Relaxed structures: Zn0.25Cd0.75Se/Cd0.625Mg0.375S0.6875Se0.125Te0.1875 on InP(001)

Each layer is strained to the substrate's lattice, and an alloy is one quasirandom cell.

Bulk Cd0.625Mg0.375S0.6875Se0.125Te0.1875, strained in its (001) plane (10 Cd, 6 Mg, 11 S, 2 Se and 3 Te atoms), relaxed in r2SCAN+rVV10:
32
Lattice="8.3226 0 0 0 8.3226 0 0 0 12.0215" pbc="T T T"
Mg 0.063 4.179 0.553
Cd 4.106 4.175 0.615
Mg 0.001 8.305 0.835
Cd 4.179 8.308 0.884
Se 2.006 4.255 2.221
S 2.019 8.247 2.222
Te 6.293 4.151 2.304
S 6.321 8.282 2.269
Cd 2.006 2.031 3.648
Mg 6.302 1.854 3.778
Mg 2.078 6.342 3.756
Mg 6.246 6.417 3.837
S 0.019 6.349 5.125
S 4.145 6.368 5.114
Se 4.175 1.957 5.169
S 8.285 1.959 5.185
Cd 8.297 4.166 6.429
Cd 4.207 4.23 6.477
Cd 0.002 8.293 6.801
Cd 4.165 8.25 6.876
Te 2.073 4.146 8.249
Te 6.27 4.253 8.325
S 2.059 8.296 8.28
S 6.267 8.272 8.328
Cd 2.067 1.916 9.9
Cd 6.276 1.966 9.89
Cd 2.035 6.365 9.912
Mg 6.246 6.465 9.959
S 4.163 1.988 11.331
S 4.189 6.339 11.277
S 0.017 1.994 11.424
S 8.261 6.335 11.371

A superlattice of the two layers (30 Cd, 11 Mg, 16 S, 28 Se, 4 Te and 7 Zn atoms), relaxed in r2SCAN:
96
Lattice="8.3226 0 0 0 8.3226 0 0 0 36.4713" pbc="T T T"
Cd 0.047 4.18 0.643
Cd 4.082 4.241 0.663
Zn 0.072 8.298 0.713
Cd 4.068 8.26 0.769
Se 6.351 8.29 2.097
Se 6.231 4.201 2.166
Se 1.951 8.308 2.339
Se 2.06 4.179 2.374
Zn 2.05 2.075 3.702
Cd 6.239 2.065 3.685
Zn 2.044 6.251 3.747
Cd 6.256 6.269 3.786
Se 0.092 2.087 5.18
Se 4.039 2.077 5.153
Se 4.025 6.246 5.216
Se 0.119 6.238 5.264
Cd 0.057 0.036 6.833
Cd 4.087 0.028 6.819
Cd 0.048 4.127 6.848
Cd 4.079 4.133 6.831
Se 6.232 0.002 8.358
Se 6.23 4.162 8.385
Se 2.076 0.112 8.527
Se 2.06 4.035 8.555
Zn 2.057 2.055 10.029
Cd 6.264 2.069 10.008
Cd 2.066 6.247 10
Cd 6.278 6.258 10.002
Se 0.116 1.972 11.547
Se 4.046 2.084 11.456
Se 4.165 6.223 11.573
Se 0.02 6.342 11.66
Zn 0.075 0.025 13.088
Cd 4.108 0.028 13.115
Cd 0.077 4.124 13.101
Cd 4.074 4.116 13.144
Se 6.373 0.041 14.473
Se 6.251 4.124 14.613
Se 1.971 0.002 14.687
Se 2.06 4.135 14.86
Zn 2.047 6.285 16.12
Cd 6.292 6.286 16.097
Zn 2.044 2.008 16.159
Cd 6.302 2.036 16.2
Se 4.061 6.307 17.525
Se 4.048 2.003 17.581
Se 0.118 6.29 17.645
Se 0.141 2.012 17.72
Mg 0.158 4.178 19.065
Cd 4.057 4.173 19.077
Mg 0.034 8.279 19.275
Cd 4.137 8.294 19.288
Te 6.295 4.175 20.715
S 2.016 8.238 20.716
S 6.309 8.292 20.673
Se 2.031 4.248 20.782
Mg 6.312 1.872 22.201
Cd 2.011 2.003 22.174
Mg 2.072 6.353 22.27
Mg 6.245 6.44 22.281
Se 4.211 1.956 23.649
S 4.159 6.374 23.596
S 8.318 6.355 23.611
S 8.257 1.958 23.669
Cd 8.278 4.168 24.928
Cd 4.203 4.233 24.967
Cd 8.305 8.296 25.307
Cd 4.17 8.253 25.371
Te 2.066 4.15 26.748
Te 6.256 4.242 26.835
S 2.058 8.305 26.783
S 6.257 8.263 26.85
Cd 2.068 1.923 28.424
Cd 6.257 1.96 28.414
Cd 2.057 6.37 28.428
Mg 6.252 6.447 28.474
S 4.207 6.341 29.819
S 0.007 1.99 29.944
S 4.159 1.994 29.882
S 8.265 6.34 29.882
Mg 0.073 4.182 31.076
Cd 4.143 4.182 31.21
Mg 8.301 8.3 31.385
Cd 4.194 8.308 31.466
Se 1.994 4.263 32.748
S 1.999 8.25 32.766
Te 6.35 4.175 32.887
S 6.333 8.303 32.885
Cd 1.966 2.042 34.18
Mg 2.04 6.339 34.287
Mg 6.352 1.89 34.396
Mg 6.282 6.427 34.458
S 4.106 6.295 35.614
Se 4.146 2.047 35.671
S 0.011 1.928 35.842
S 0.062 6.395 35.775
